Relaxed structures: amorphous SiO2/HfO2 with an oxide layer of 50% Nd and 50% Sm

Each slab has the added oxide between SiO2 below and HfO2 above. Learned potentials melted, quenched and relaxed it. DFT then relaxed only its middle, for up to 12 steps.

A slab (Hf24Nd4O108Si24Sm4), relaxed in r2SCAN:
164
Lattice="10.5 0 0 0 10.5 0 0 0 29" pbc="T T F"
O 4.412 6.795 5.083
O 7.144 5.593 5.184
O 6.762 8.245 5.223
O 9.366 8.758 5.231
O 7.743 0.365 5.417
O 1.712 7.989 5.413
O 1.966 5.513 5.619
Si 6.051 6.814 5.598
O 9.973 4.476 5.666
Si 2.872 6.86 5.804
Si 7.913 9.271 5.812
O 7.751 3.126 5.962
Si 8.308 4.665 5.988
O 5.55 1.588 6.093
Si 0.274 8.526 6.051
Si 7.18 1.645 6.292
Si 0.908 4.649 6.525
O 0.64 10.018 6.542
O 3.124 0.401 6.644
O 1.903 3.441 7.048
Si 4.538 0.977 7.211
O 5.881 6.712 7.21
O 10.245 7.582 7.251
O 8.402 5.485 7.385
O 3.268 7.054 7.382
Si 1.796 0.036 7.514
O 7.734 9.245 7.461
O 4.245 4.676 7.586
O 7.498 1.3 7.87
O 0.429 5.288 7.958
Si 4.544 6.226 7.968
Si 9.655 6.299 8.036
Si 3.195 3.532 8.06
O 5.365 10.351 8.061
O 4.045 2.17 8.169
O 1.057 1.199 8.408
Si 6.973 10.341 8.419
O 2.264 9.379 8.559
O 4.959 6.377 9.482
O 9.156 6.508 9.532
O 2.794 4.162 9.59
Si 0.94 1.226 10.015
O 7.076 10.088 9.98
Si 1.79 9.026 10.128
O 10.137 2.05 10.34
O 0.717 7.783 10.272
O 0.782 10.227 10.548
O 2.271 1.804 10.728
Si 9.75 7.329 10.781
O 7.751 2.293 11.084
Si 2.663 4.712 11.13
Si 5.087 6.561 11.06
O 8.477 8.288 11.138
O 3.021 8.917 11.116
O 5.725 8.108 11.202
Si 7.083 9.036 11.176
O 3.576 6.04 11.501
Si 9.184 1.852 11.635
O 4.712 1.388 11.782
Sm 6.069 3.283 11.767
O 1.195 4.832 11.78
O 6.155 5.639 11.812
Si 3.217 1.952 12.012
O 9.124 0.264 12.125
O 3.451 3.607 12.139
O 9.807 6.537 12.17
O 6.899 9.732 12.675
Nd 4.291 9.665 12.827
O 9.843 2.622 12.852
Si 0.423 5.699 13.032
O 2.669 1.229 13.341
Si 8.379 10.164 13.424
O 7.094 3.348 13.716
O 1.638 6.497 13.722
O 5.003 7.718 13.911
Nd 7.088 6.81 13.96
O 9.999 5.013 14.173
O 8.867 8.802 14.161
O 8.434 0.73 14.643
Nd 3.199 5.179 14.62
O 5.56 5.139 14.782
Nd 9.221 3.025 14.866
O 4.777 2.667 14.984
Si 6.08 3.613 14.969
O 4.165 10.213 15.118
Hf 3.099 1.438 15.369
O 2.125 3.337 15.534
O 1.464 0.298 16.054
O 6.836 7.383 16.132
Sm 4.646 8.237 16.071
Sm 9.763 9.923 16.066
O 7.17 3.502 16.18
O 3.032 6.482 16.578
O 8.798 1.191 17.519
O 3.378 1.629 17.535
Sm 1.892 3.679 17.764
O 0.59 8.892 17.822
O 8.445 8.975 17.797
O 8.391 5.465 17.882
O 0.685 5.615 17.9
O 3.17 8.972 17.857
O 0.736 1.858 18.023
O 5.828 5.467 17.96
O 5.858 9.045 17.977
Hf 1.947 0.178 18.133
O 6.147 1.904 18.115
Hf 7.232 7.159 18.097
Hf 1.896 7.27 18.087
Hf 7.093 3.833 18.162
Hf 7.26 0.149 18.378
O 3.564 3.77 19.224
Hf 9.843 1.834 19.422
Hf 4.572 1.92 19.377
O 8.672 3.492 19.354
Hf 9.84 5.391 19.403
O 3.388 7.024 19.443
Hf 9.794 8.874 19.491
Hf 4.513 8.973 19.497
Hf 4.651 5.447 19.563
O 8.683 7.19 19.641
O 3.398 0.241 19.67
O 0.689 0.082 19.86
O 8.599 0.133 19.861
O 0.612 3.715 19.902
O 5.965 3.731 19.95
O 0.71 7.243 19.9
O 5.934 7.233 19.888
O 5.884 0.15 19.961
O 4.775 1.934 21.588
O 10.029 1.932 21.564
O 4.774 5.433 21.587
O 10.028 5.431 21.564
O 4.774 8.932 21.588
O 10.027 8.932 21.564
O 2.057 1.926 21.774
O 7.302 1.935 21.772
O 2.056 5.428 21.771
O 7.301 5.432 21.773
O 2.057 8.928 21.774
O 7.299 8.933 21.774
Hf 0.942 3.677 22.049
Hf 0.942 7.178 22.05
Hf 0.942 0.177 22.052
Hf 6.187 0.184 22.069
Hf 6.187 3.683 22.07
Hf 6.187 7.182 22.07
Hf 3.522 1.926 23.171
Hf 8.779 1.932 23.152
Hf 3.521 5.427 23.169
Hf 8.779 5.431 23.152
Hf 3.522 8.927 23.171
Hf 8.778 8.931 23.152
O 4.817 0.181 23.544
O 10.07 0.182 23.52
O 4.818 3.681 23.546
O 10.073 3.679 23.52
O 4.818 7.178 23.545
O 10.071 7.182 23.519
O 2.374 0.177 23.592
O 7.631 0.185 23.587
O 2.374 3.677 23.587
O 7.633 3.684 23.588
O 2.374 7.176 23.588
O 7.632 7.182 23.586

A slab (Hf24Nd4O108Si24Sm4), relaxed in r2SCAN:
164
Lattice="10.5 0 0 0 10.5 0 0 0 29" pbc="T T F"
O 4.008 6.889 5.058
O 0.987 2.714 5.196
O 1.86 5.415 5.184
O 1.375 8.033 5.242
O 0.278 0.039 5.389
O 5.607 4.732 5.428
O 6.736 7.254 5.443
O 9.162 8.438 5.596
Si 2.464 6.873 5.655
O 5.872 1.86 5.779
Si 0.933 4.253 5.818
Si 5.41 6.345 5.752
O 9.908 4.815 5.923
Si 0.179 8.973 5.895
Si 1.073 1.298 6.048
O 6.916 9.828 6.042
Si 6.163 3.413 6.246
Si 7.649 8.38 6.234
O 2.594 0.757 6.269
O 7.766 3.491 6.264
Si 6.219 0.589 6.776
Si 8.824 4.387 7.064
O 1.383 4.031 7.347
O 2.664 7.051 7.275
O 5.21 6.527 7.351
O 4.829 0.07 7.472
O 0.377 8.959 7.494
O 0.527 1.597 7.578
Si 3.307 0.58 7.724
O 5.564 3.476 7.746
O 8.032 5.595 7.744
O 7.77 8.082 7.844
O 7.292 1.156 7.888
Si 3.836 6.4 8.202
O 3.392 2.081 8.346
Si 0.557 3.048 8.326
O 9.531 3.603 8.304
O 3.46 4.846 8.325
Si 4.21 3.451 8.61
O 2.446 10.055 8.686
Si 8.016 6.815 8.813
Si 1.06 9.324 8.897
Si 7.387 1.139 9.545
O 9.372 7.032 9.648
O 4.185 7.12 9.596
O 1.333 7.973 9.684
O 8.948 1.531 9.813
O 0.85 2.631 9.866
O 6.819 6.471 9.856
O 0.355 10.335 10.03
O 6.469 2.247 10.187
O 4.137 3.364 10.275
O 7.182 10.177 10.289
O 0.909 5.503 10.38
Si 10.355 1.338 10.458
Si 0.291 6.989 10.469
Si 5.406 6.884 10.68
Nd 6.94 4.143 11.441
O 5.716 8.298 11.398
O 3.146 1.023 11.461
O 9.166 4.367 11.544
Si 3.767 2.466 11.591
Hf 0.462 4.021 11.558
O 5.145 5.646 11.617
Si 6.729 9.513 11.718
O 0.278 7.62 11.938
O 0.104 1.679 12
Nd 1.551 9.977 12.297
O 2.686 3.376 12.516
O 5.855 0.033 12.644
O 5.124 2.582 12.568
O 7.993 9.075 12.631
O 7.633 2.082 13.097
Si 6.178 1.452 13.326
O 0.958 4.899 13.362
O 2.551 8.481 13.518
O 6.965 5 13.593
O 10.307 9.732 13.859
Si 1.954 3.73 13.971
Sm 0.745 7.133 14.076
Si 8.795 9.09 14.091
O 8.993 7.477 14.538
O 1.136 2.512 14.596
Sm 5.129 3.973 14.563
Nd 9.376 1.885 14.727
O 5.67 1.603 14.846
O 2.923 4.362 15.058
Hf 7.992 5.575 15.148
O 8.096 10.183 15.113
O 9.467 4.184 15.27
Sm 3.753 8.63 15.338
O 6.72 7.19 15.679
O 6.704 4.159 15.907
O 2.095 7.313 15.956
O 2.637 10.229 16.214
Nd 6.641 0.515 16.834
Sm 1.084 3.862 16.892
O 10.455 1.781 17.094
O 7.945 2.371 17.294
O 10.424 5.859 17.317
O 5.345 9 17.304
O 5.253 2.269 17.478
O 7.838 5.556 17.501
Hf 1.491 0.464 17.626
O 5.224 5.619 17.568
Hf 6.529 7.204 17.558
O 0.408 9.099 17.619
Hf 1.34 7.194 17.801
O 2.43 2.334 17.927
Hf 6.583 3.843 17.882
O 2.342 5.32 18.173
O 8.243 0.187 18.611
O 8.175 7.742 18.643
Hf 9.229 2.096 18.852
O 2.998 7.679 18.86
O 2.938 0.121 19.01
Hf 4.057 1.98 19.01
Hf 9.264 5.558 18.963
Hf 9.463 9.197 19.05
Hf 3.987 5.778 19.079
Hf 4.341 9.2 19.085
O 10.498 3.843 19.207
O 7.978 3.84 19.375
O 5.425 0.413 19.492
O 0.163 0.501 19.488
O 5.021 3.883 19.491
O 0.101 7.282 19.543
O 5.44 7.386 19.515
O 9.432 2.135 21.144
O 9.436 5.637 21.141
O 9.432 9.145 21.141
O 4.182 2.131 21.155
O 4.182 5.631 21.155
O 4.178 9.138 21.156
O 1.464 2.136 21.347
O 6.71 2.133 21.349
O 1.464 5.633 21.343
O 6.71 5.636 21.342
O 1.461 9.137 21.348
O 6.708 9.136 21.343
Hf 0.348 0.387 21.629
Hf 5.593 0.384 21.639
Hf 0.349 3.883 21.626
Hf 5.597 3.884 21.636
Hf 0.351 7.385 21.625
Hf 5.596 7.385 21.636
Hf 2.934 2.132 22.741
Hf 8.188 2.134 22.732
Hf 2.933 5.63 22.739
Hf 8.186 5.636 22.726
Hf 2.932 9.134 22.742
Hf 8.185 9.136 22.728
O 4.229 0.383 23.117
O 9.481 0.387 23.104
O 4.23 3.88 23.112
O 9.481 3.886 23.097
O 4.231 7.383 23.112
O 9.483 7.388 23.094
O 1.786 0.385 23.163
O 7.04 0.383 23.161
O 1.786 3.885 23.163
O 7.041 3.888 23.157
O 1.788 7.382 23.157
O 7.042 7.386 23.155

A slab (Hf24Nd4O108Si24Sm4), relaxed in r2SCAN:
164
Lattice="10.5 0 0 0 10.5 0 0 0 29" pbc="T T F"
O 7.545 0.778 5.004
O 10.329 0.141 5.12
O 1.851 8.677 5.231
O 4.796 1.503 5.348
O 2.401 5.958 5.449
O 2.276 0.732 5.497
O 6.737 3.185 5.516
Si 8.825 0.057 5.732
O 4.416 7.71 5.733
O 8.548 8.969 5.727
Si 6.364 1.635 5.761
Si 1.202 10.078 5.825
O 6.147 5.694 5.927
Si 2.773 7.508 5.885
O 2.776 3.269 6.008
Si 3.366 1.736 6.114
Si 2.027 4.667 6.417
O 0.393 4.509 6.463
Si 6.69 4.343 6.628
O 9.346 6.672 6.668
Si 5.548 6.995 6.689
Si 8.456 7.984 6.993
O 8.212 4.478 7.171
O 6.854 7.806 7.201
O 8.913 0.657 7.264
O 6.475 1.238 7.343
Si 9.656 5.201 7.279
O 0.888 9.844 7.415
O 2.497 7.604 7.484
O 3.584 1.217 7.63
O 5.593 3.934 7.77
O 2.55 5.073 7.905
O 4.798 6.534 8.049
Si 7.773 1.135 8.326
O 9.142 8.653 8.297
Si 3.217 6.475 8.395
Si 0.05 9.358 8.718
O 10.115 5.268 8.826
O 8.284 2.48 9.012
Si 3.817 1.027 9.219
O 10.387 0.385 9.413
Si 5.357 3.755 9.401
O 7.491 0.06 9.475
O 0.614 2.923 9.56
O 4.708 2.302 9.674
O 4.575 10.14 9.667
O 3.019 6.92 9.925
O 4.538 4.98 9.994
O 0.568 8.579 10.034
O 2.407 0.965 10.064
Si 0.072 4.371 10.119
Si 0.817 1.452 10.2
O 6.661 3.829 10.386
Si 7.999 2.978 10.513
O 5.402 7.644 10.664
Si 4.307 6.391 10.777
Si 5.062 9.235 10.954
Si 7.768 0.037 11.067
O 9.202 3.91 11.054
O 1.046 5.063 11.121
O 7.944 1.654 11.518
O 9.315 7.156 11.473
Si 10.193 8.496 11.456
O 9.065 9.761 11.576
O 6.398 9.909 11.644
O 0.54 1.412 11.803
O 3.946 9.217 12.115
O 4.048 6.039 12.292
O 3.197 2.907 12.476
Sm 2.264 0.102 12.678
O 0.759 8.742 12.696
Nd 2.098 4.919 13.08
Nd 8.471 6.294 13.323
Sm 9.488 2.223 13.53
Si 4.134 2.676 13.748
O 5.651 3.124 13.896
Sm 4.532 7.637 13.878
O 3.89 1.065 14.011
O 0.174 5.907 14.131
O 6.715 7.345 14.157
O 8.523 4.045 14.443
O 2.618 6.706 14.526
O 0.754 3.061 14.731
Hf 0.913 7.74 14.777
O 2.28 9.454 14.769
O 8.264 1.135 14.936
O 9.388 8.018 14.852
O 3.316 3.532 14.985
O 5.2 9.207 15.336
Nd 7.543 9.201 15.534
Sm 6.933 2.853 15.693
Hf 3.818 10.452 15.693
Si 1.978 3.064 15.793
Nd 9.774 5.034 16.188
O 5.34 1.257 16.291
O 2.267 1.568 16.373
O 0.844 6.904 16.727
O 1.623 4.204 16.931
O 7.408 4.929 17.284
O 4.208 6.272 17.298
O 7.193 7.854 17.428
O 9.583 3.189 17.556
Hf 2.319 6.051 17.78
O 3.834 10.012 17.753
O 7.732 10.43 17.803
O 0.42 10.276 17.853
Hf 6.053 6.284 17.986
O 6.965 2.422 18.144
Hf 5.523 1.115 18.247
Hf 2.309 0.997 18.352
Hf 9.346 1.217 18.366
O 3.908 2.057 18.754
O 2.268 7.76 18.975
O 0.854 1.983 19.093
O 9.297 7.855 19.125
Hf 7.589 8.912 19.18
Hf 7.68 3.928 19.255
Hf 0.413 8.893 19.318
Hf 0.286 3.819 19.404
O 5.669 7.75 19.412
Hf 3.983 8.807 19.434
O 1.856 5.103 19.507
O 6.07 5.111 19.648
O 9.271 5.11 19.722
O 5.691 10.256 19.762
O 9.037 2.47 19.889
O 2.283 10.155 19.871
O 9.272 10.274 19.855
O 0.464 9.102 21.449
O 3.973 9.101 21.449
O 7.483 9.102 21.449
O 0.471 3.851 21.456
O 3.972 3.85 21.453
O 7.475 3.853 21.452
O 0.471 1.129 21.643
O 3.973 1.126 21.645
O 7.474 1.129 21.64
O 0.47 6.377 21.645
O 3.971 6.375 21.646
O 7.472 6.378 21.641
Hf 2.22 0.015 21.932
Hf 5.725 0.014 21.93
Hf 9.223 0.01 21.934
Hf 2.219 5.261 21.939
Hf 5.722 5.262 21.936
Hf 9.22 5.26 21.936
Hf 0.471 2.595 23.038
Hf 3.973 2.598 23.035
Hf 7.474 2.596 23.034
Hf 0.469 7.849 23.033
Hf 3.972 7.848 23.032
Hf 7.474 7.848 23.032
O 2.222 3.891 23.411
O 5.724 3.89 23.407
O 9.218 3.888 23.41
O 2.218 9.141 23.4
O 5.725 9.141 23.4
O 9.223 9.14 23.412
O 2.222 1.449 23.459
O 5.723 1.449 23.458
O 9.222 1.445 23.461
O 2.22 6.702 23.461
O 5.722 6.7 23.459
O 9.219 6.697 23.461

A slab (Hf24Nd4O108Si24Sm4), relaxed in r2SCAN:
164
Lattice="10.5 0 0 0 10.5 0 0 0 29" pbc="T T F"
O 6.318 6.711 5.034
O 3.939 5.173 5.057
O 8.316 8.392 5.213
O 1.421 1.264 5.288
O 9.181 1.003 5.354
O 1.202 4.577 5.352
O 3.978 0.631 5.489
O 5.67 9.144 5.521
O 0.269 9.429 5.489
O 8.992 4.563 5.551
O 10.44 6.802 5.56
O 6.534 1.057 5.713
Si 5.37 5.598 5.726
Si 6.825 8.054 5.795
Si 0.126 0.5 5.871
O 6.305 4.277 5.882
Si 2.709 4.539 5.945
Si 9.786 8.22 5.919
Si 10.389 5.257 6.033
Si 5.329 0.082 6.163
Si 2.78 1.459 6.157
O 3.137 3.019 6.242
Si 7.97 1.132 6.436
Si 7.769 4.099 6.54
O 8.038 2.604 7.071
O 4.993 6.322 7.126
O 2.613 5.385 7.329
O 7.034 8.044 7.424
O 0.086 0.824 7.484
O 9.595 8.329 7.534
O 8.042 10.459 7.547
O 2.591 0.856 7.658
O 10.423 5.112 7.668
O 5.168 0.045 7.786
O 7.86 4.992 7.89
Si 8.206 8.943 8.113
Si 3.793 6.082 8.169
O 3.19 7.604 8.531
Si 1.27 0.757 8.585
Si 9.235 4.966 8.759
O 1.395 9.701 9.101
Si 4.886 0.42 9.308
O 4.268 5.254 9.451
Si 2.666 8.769 9.523
O 9.153 3.509 9.556
O 1.17 1.832 9.741
O 4.61 1.937 9.742
O 8.21 8.929 9.717
O 3.858 9.833 9.934
O 6.31 0.175 10.081
Sm 2.844 3.492 10.24
O 9.22 5.759 10.202
Si 7.478 9.816 10.857
Si 8.821 4.305 11.021
O 2.296 8.164 10.951
O 2.166 5.368 11.137
O 7.196 4.31 11.373
O 8.297 0.52 11.531
Nd 6.309 2.121 11.508
Nd 0.089 1.424 11.887
Si 2.198 6.78 11.877
O 6.632 8.869 11.861
O 4.459 3.582 12.029
O 9.607 3.474 12.136
Sm 5.296 5.621 12.114
O 2.313 2.281 12.168
O 0.825 7.084 12.67
O 4.647 1.194 12.8
O 3.581 7 12.783
Si 3.656 2.502 13.039
O 0.997 10.068 13.036
Nd 3.541 9.579 13.099
O 9.073 5.902 13.519
O 6.626 6.796 13.467
Si 6.775 8.415 13.452
Si 0.115 6.193 13.809
O 8.179 8.972 13.978
O 1.031 4.897 14.124
O 0.484 1.691 14.235
O 5.473 8.897 14.294
O 5.704 4.69 14.369
Si 1.112 0.175 14.524
O 3.5 3.067 14.53
Hf 7.679 5.205 14.831
O 2.654 0.055 14.883
O 0.171 7.167 15.145
O 9.062 3.799 15.222
Hf 0.419 3.406 15.254
O 5.893 1.848 15.633
Hf 9.165 8.463 15.63
O 0.095 10.041 15.664
Hf 4.947 3.577 15.929
O 7.756 6.954 15.955
Sm 5.212 7.075 15.968
O 6.827 4.38 16.546
O 3.465 8.034 16.718
O 8.122 9.909 16.745
O 1.536 4.303 16.769
O 0.716 1.945 17.035
Nd 1.595 6.828 16.997
Hf 6.638 0.821 17.064
O 4.3 5.133 17.226
Hf 9.848 0.427 17.508
O 8.451 1.821 17.534
O 9.92 8.124 17.579
O 3.281 2.375 17.69
Si 1.779 3.002 17.769
O 9.222 5.103 17.901
O 5.711 7.716 18.02
O 5.128 10.465 17.986
Hf 7.792 3.674 18.292
Sm 7.82 6.995 18.313
O 6.128 2.334 18.437
O 1.911 8.874 18.544
Hf 3.954 8.796 18.662
O 6.648 5.177 19.118
O 1.102 6.47 19.144
O 1.228 3.457 19.201
Hf 4.42 1.67 19.303
Hf 4.71 5.32 19.298
O 9.819 10.228 19.305
Hf 10.418 4.926 19.548
Hf 0.25 8.399 19.523
O 3.816 7.029 19.804
O 3.956 3.567 19.919
O 8.886 3.555 19.947
O 3.61 10.462 19.933
O 9.225 6.983 19.995
O 5.029 1.712 21.571
O 10.278 1.712 21.569
O 5.029 5.217 21.57
O 10.279 5.221 21.567
O 5.029 8.718 21.57
O 10.28 8.719 21.568
O 2.501 1.722 21.764
O 7.751 1.723 21.764
O 2.502 5.221 21.765
O 7.75 5.221 21.763
O 2.501 8.72 21.764
O 7.753 8.72 21.764
Hf 3.616 3.472 22.057
Hf 8.864 3.473 22.053
Hf 3.616 6.972 22.054
Hf 8.867 6.971 22.051
Hf 3.617 10.471 22.053
Hf 8.867 10.471 22.052
Hf 1.031 1.718 23.153
Hf 6.281 1.719 23.155
Hf 1.03 5.22 23.153
Hf 6.281 5.22 23.155
Hf 1.031 8.72 23.153
Hf 6.283 8.719 23.154
O 4.988 3.47 23.528
O 10.238 3.472 23.523
O 4.988 6.974 23.526
O 10.237 6.972 23.525
O 4.989 10.472 23.526
O 10.237 10.471 23.525
O 2.179 3.47 23.581
O 7.429 3.472 23.58
O 2.179 6.97 23.578
O 7.43 6.969 23.579
O 2.178 10.47 23.577
O 7.429 10.47 23.577

A slab (Hf24Nd4O108Si24Sm4), relaxed in r2SCAN:
164
Lattice="10.5 0 0 0 10.5 0 0 0 30" pbc="T T F"
O 1.486 5.811 5.416
O 1.448 0.438 5.71
O 2.027 2.975 5.672
O 0.643 8.482 5.773
O 9.312 0.175 6.091
O 3.98 1.221 6.088
Si 1.259 4.335 6.13
O 10.128 4.132 6.169
O 6.756 0.891 6.253
Si 1.515 7.2 6.326
O 5.111 9.277 6.334
Si 0.287 9.986 6.332
Si 2.407 1.551 6.406
O 3.102 7.544 6.539
Si 5.26 0.381 6.659
Si 8.188 0.898 7.065
Si 4.492 8.036 7.217
O 7.865 5.227 7.346
O 8.543 2.497 7.392
Si 9.067 4.085 7.425
O 5.612 6.841 7.413
O 1.867 4.511 7.633
O 0.76 6.857 7.732
O 2.063 1.444 8.036
O 0.387 9.993 7.955
Si 6.961 6.324 8.211
O 5.217 0.581 8.259
O 8.077 10.421 8.411
Si 0.943 5.465 8.553
O 7.754 7.709 8.644
O 10.018 4.666 8.676
O 4.125 8.691 8.674
Si 0.948 0.635 8.957
O 10.207 1.615 9.351
Si 7.788 9.139 9.408
Si 4.861 9.972 9.367
O 6.641 5.526 9.608
O 8.22 3.4 9.951
O 1.375 5.945 10.001
O 6.272 9.424 10.046
O 1.68 0.288 10.381
Si 9.653 2.669 10.486
Si 7.063 4.349 10.699
O 8.732 8.905 10.697
O 4.16 10.426 10.71
O 0.557 3.528 10.82
O 5.568 3.618 11.034
Si 1.454 4.816 11.17
O 3.068 4.69 11.296
O 3.336 2.217 11.395
Si 2.859 0.674 11.456
O 9.205 2.017 11.844
Si 4.125 3.576 11.752
O 7.656 4.745 12.114
Si 8.849 8.714 12.332
O 0.902 5.459 12.508
Sm 5.279 9.409 12.586
O 9.726 9.977 12.794
O 3.035 0.133 12.929
O 9.551 7.326 12.864
O 7.388 8.696 13.05
O 4.131 3.886 13.419
Nd 8.586 3.202 13.558
Si 0.032 6.259 13.6
O 4.091 7.952 13.709
O 6.396 2.721 14.136
Si 9.641 0.209 14.264
O 9.758 5.074 14.414
O 8.236 0.982 14.521
O 0.297 1.315 14.454
O 1.167 6.936 14.523
Si 5.005 3.242 14.649
O 5.457 9.849 14.831
Nd 3.295 6.083 15.079
Si 4.315 8.738 15.186
O 9.664 9.436 15.275
O 4.304 2.087 15.499
Sm 2.178 1.127 15.608
Nd 7.744 8.061 15.603
O 5.22 4.534 15.734
O 2.945 9.364 15.714
Sm 6.531 1.084 15.991
O 4.839 7.477 16.037
Sm 0.812 8.406 16.38
O 9.572 7.008 16.534
Nd 10.356 4.984 16.724
O 7.336 3.282 16.811
O 1.684 3.045 16.867
Si 6.415 4.636 16.891
O 7.158 6.052 16.858
O 1.98 6.32 16.953
O 7.362 9.787 16.98
O 1.301 0.026 17.397
O 6.142 1.266 18.54
O 6.045 4.571 18.5
O 8.745 4.676 18.741
O 0.955 8.162 18.727
O 3.276 1.246 18.798
O 8.685 1.226 18.78
Hf 2.236 3.101 18.752
O 3.462 4.73 18.763
O 0.923 4.805 18.813
O 6.222 8.148 18.785
O 3.456 8.233 18.829
O 8.692 8.187 18.876
Hf 7.435 2.869 19.03
Hf 2.193 6.48 19.041
Hf 7.439 6.528 19.025
Hf 2.225 9.892 19.017
Hf 7.381 9.906 18.97
O 0.686 2.688 20.024
Hf 4.758 1.23 20.244
Hf 4.774 4.666 20.307
Hf 10.059 4.719 20.312
Hf 4.848 8.194 20.288
Hf 10.093 8.209 20.295
O 0.691 10.095 20.321
Hf 9.925 1.178 20.356
O 6.001 6.332 20.447
O 5.919 10.015 20.422
O 6 2.955 20.467
O 0.716 6.481 20.567
O 3.455 2.99 20.737
O 3.477 6.435 20.741
O 8.702 6.398 20.718
O 8.695 2.979 20.751
O 8.668 9.945 20.756
O 3.457 9.986 20.77
O 4.593 1.203 22.422
O 9.84 1.212 22.41
O 4.597 4.705 22.42
O 9.841 4.71 22.414
O 4.597 8.198 22.425
O 9.844 8.207 22.415
O 2.066 1.198 22.606
O 7.312 1.213 22.614
O 2.066 4.698 22.608
O 7.314 4.715 22.619
O 2.07 8.197 22.613
O 7.315 8.21 22.617
Hf 3.182 2.95 22.899
Hf 8.428 2.962 22.899
Hf 3.184 6.446 22.903
Hf 8.43 6.462 22.903
Hf 3.183 9.949 22.904
Hf 8.427 9.962 22.897
Hf 0.593 1.2 23.994
Hf 5.844 1.208 24.008
Hf 0.594 4.698 23.997
Hf 5.843 4.708 24.01
Hf 0.595 8.199 23.998
Hf 5.846 8.205 24.012
O 1.742 2.947 24.421
O 4.55 2.958 24.377
O 6.993 2.959 24.43
O 9.8 2.958 24.37
O 1.739 6.445 24.422
O 4.547 6.45 24.385
O 6.992 6.462 24.436
O 9.798 6.456 24.376
O 1.738 9.948 24.422
O 4.546 9.955 24.383
O 6.989 9.959 24.427
O 9.797 9.962 24.368

A slab (Hf24Nd4O108Si24Sm4), relaxed in r2SCAN:
164
Lattice="10.5 0 0 0 10.5 0 0 0 29" pbc="T T F"
O 3.78 10.468 5.004
O 1.109 0.936 5.083
O 9.047 0.356 5.294
O 6.567 9.819 5.263
O 8.426 7.992 5.421
Si 2.573 0.771 5.764
Si 8.095 9.594 5.795
Si 10.237 1.318 5.918
O 10.096 2.97 5.928
O 6.473 6.124 5.92
Si 5.128 10.182 5.928
O 3.135 2.263 6.102
O 8.878 5.301 6.167
Si 7.968 6.648 6.277
O 5.051 3.951 6.448
O 5.435 1.147 6.61
O 4.681 8.892 6.814
Si 4.541 2.48 6.898
Si 9.962 4.317 6.89
Si 5.628 5.337 7.071
O 0.673 5.413 7.17
O 2.347 10.496 7.199
O 8.275 9.634 7.408
O 10.433 0.871 7.473
O 2.32 7.533 7.588
O 4.578 6.407 7.678
O 7.896 7.128 7.846
Si 3.906 7.888 7.827
Si 0.96 6.769 8.064
O 10.276 7.886 8.051
Si 1.273 0.52 8.304
O 9.624 3.639 8.337
O 6.603 4.826 8.269
Si 8.754 8.41 8.36
O 4.354 2.448 8.505
O 1.841 1.851 9.049
O 4.227 8.432 9.311
O 0.916 9.934 9.414
Si 3.175 2.616 9.592
O 1.284 6.274 9.583
Si 9.044 3.646 9.84
O 2.847 4.165 9.894
Si 6.603 5.242 9.881
O 8.68 8.489 9.989
O 8.299 2.263 10.13
O 8.173 4.993 10.135
O 6.132 6.773 10.182
Si 2.396 5.577 10.548
Si 4.792 7.629 10.633
O 10.296 3.946 10.842
O 3.693 1.831 10.913
O 3.644 6.5 10.931
O 5.82 4.323 10.989
Si 0.693 10.005 10.996
Si 9.311 7.914 11.442
O 0.362 8.481 11.501
O 10.026 0.381 11.637
Nd 7.792 0.773 11.628
O 5.035 8.652 11.825
O 2.094 10.343 11.755
O 9.576 6.353 11.922
Si 0.037 5.03 12.004
O 1.618 5.403 11.979
Si 2.869 1.233 12.163
O 1.672 2.31 12.462
O 8.396 8.643 12.526
Si 6.079 4.012 12.597
O 6.921 2.571 12.721
O 7.125 5.051 13.325
O 3.778 0.871 13.419
O 10.395 4.133 13.387
O 4.692 3.948 13.461
Si 0.746 2.737 13.712
Sm 0.358 9.582 13.909
Sm 4.338 9.049 13.955
O 10.033 1.709 14.168
O 5.193 7.078 14.411
Nd 7.594 7.291 14.388
O 2.225 8.342 14.38
Nd 8.152 3.506 14.766
Nd 3.349 5.846 14.833
O 6.584 9.606 14.759
O 1.721 2.706 15.007
Sm 4.233 2.372 15.123
O 9.735 8.303 15.117
O 6.468 2.146 15.468
O 0.97 5.88 15.579
O 8.71 5.655 15.711
O 1.052 10.425 15.943
Hf 6.656 0.314 16.233
Hf 0.219 1.667 16.244
O 10.044 3.646 16.286
O 3.946 4.157 16.436
Si 10.179 5.272 16.352
O 4.593 0.454 16.546
Sm 1.087 8.033 16.529
O 8.771 0.965 16.583
O 3.341 7.246 16.68
O 10.46 5.815 17.895
O 7.235 9.765 17.922
O 0.023 1.7 18.269
O 5.481 2.227 18.334
O 5.42 5.69 18.323
O 10.262 9.177 18.283
Hf 4.194 3.958 18.403
Hf 9.041 0.196 18.501
Hf 3.928 7.175 18.512
Hf 4.078 0.595 18.578
O 4.71 9.088 18.568
O 2.846 2.403 18.665
O 2.038 7.714 18.974
O 2.843 5.317 19.117
O 2.327 0.08 19.529
Hf 0.914 5.725 19.644
O 7.679 4.016 19.716
O 7.554 7.496 19.674
Hf 1.197 1.975 19.825
Hf 6.386 9.105 19.788
O 7.718 0.619 19.949
Hf 6.653 5.757 19.919
Hf 0.941 9.086 19.899
Hf 6.638 2.366 19.979
O 0.391 3.844 20.216
O 5.141 0.481 20.31
O 10.364 0.375 20.364
O 5.127 3.885 20.365
O 10.46 7.337 20.429
O 5.106 7.358 20.384
O 1.102 2.143 21.991
O 6.355 2.143 21.997
O 1.105 5.639 21.99
O 6.354 5.644 21.998
O 1.104 9.14 21.991
O 6.357 9.14 21.996
O 3.829 2.145 22.194
O 9.075 2.144 22.185
O 3.827 5.646 22.192
O 9.077 5.646 22.184
O 3.827 9.147 22.193
O 9.079 9.144 22.186
Hf 4.943 0.395 22.485
Hf 10.192 0.395 22.473
Hf 4.943 3.897 22.482
Hf 10.191 3.894 22.471
Hf 4.941 7.397 22.484
Hf 10.193 7.395 22.472
Hf 2.356 2.144 23.578
Hf 7.609 2.142 23.579
Hf 2.355 5.642 23.578
Hf 7.61 5.645 23.579
Hf 2.354 9.143 23.579
Hf 7.611 9.141 23.579
O 1.063 0.394 23.947
O 1.062 3.895 23.946
O 1.061 7.394 23.947
O 3.502 0.395 24.009
O 6.317 0.393 23.954
O 8.758 0.393 24.001
O 3.503 3.895 24.006
O 6.315 3.897 23.954
O 8.756 3.895 23.998
O 3.501 7.395 24.007
O 6.315 7.399 23.954
O 8.758 7.393 24.002
